Computed properties of BaAu2GeSe4 (I222)

BaAu2GeSe4 was built from BaAu2SiSe4 (I222; itself a constructed crystal) by replacing Si by Ge.

The geometry is from r2SCAN (our DFT code, 500 eV cutoff) under symmetry constraints. Single-point runs followed with the hybrid HSE06 (our DFT code). Values from PBEsol (our DFT code) follow a separate relaxation.

Computing times, on virtual CPUs of a shared AMD EPYC server
Method | k-points | One run
r2SCAN (our DFT code) | 5×5×5 | 2.5 min on 1 CPU
PBEsol (our DFT code) | 5×5×5 | 75 s on 1 CPU
MS-PBEl (VASP) | 5×5×5 | not given
HSE06 (our DFT code) | 3×3×3 | 94 s on 1 CPU
One run is the wall time to compute the 8-atom cell from scratch, at fixed geometry with those k-points, plus any analysis of its bands, orbitals and charges, which differs between methods.

For the thermal conductivity, force constants were fitted to randomly displaced supercells, with k-meshes of their own, for the phonons' Boltzmann equation with three-phonon, four-phonon and isotope scattering. The crystal is perfect, ordered and at its 0 K volume, and conduction and scattering by electrons are left out. With r2SCAN or PBEsol, half of about 90 measured crystals came within a fifth and nine in ten within a factor of 2, not counting the softest and most anharmonic, for which no value is given. Heat that tunnels between modes is added, by Wigner's formula. A learned potential lacks long-range dipole forces, and is typically 10 to 25% from DFT.

The crystal is orthorhombic (I222). Its primitive cell in POSCAR format:
BaAu2GeSe4
1.0
-3.3495 4.0487 4.1954
3.3495 -4.0487 4.1954
3.3495 4.0487 -4.1954
Ge Se Ba Au
1 4 1 2
Direct
0.5 0.5 0
0.8392 0.8667 0.3726
0.494 0.4665 0.6274
0.1608 0.5335 0.0275
0.506 0.1333 0.9725
0 0 0
0.6752 0.1752 0.5
0.3248 0.8248 0.5

Method | Band gap (eV) | Formation energy (eV/atom) | Volume per atom (Å³) | Mean lattice thermal conductivity at 300 K (W/(m K))
r2SCAN | 0.86 | −0.802 | 28.45 | 0.809
HSE06 | 1.28 | n/a | n/a | n/a
PBEsol | 0.12 | −0.659 | 26.90 | 0.611

In r2SCAN the gap is direct; the valence edge is mainly Se p, Au s and Au d; the conduction edge is mainly Se p and Ge s.

At 0 K, r2SCAN finds no imaginary vibration at the zone centre.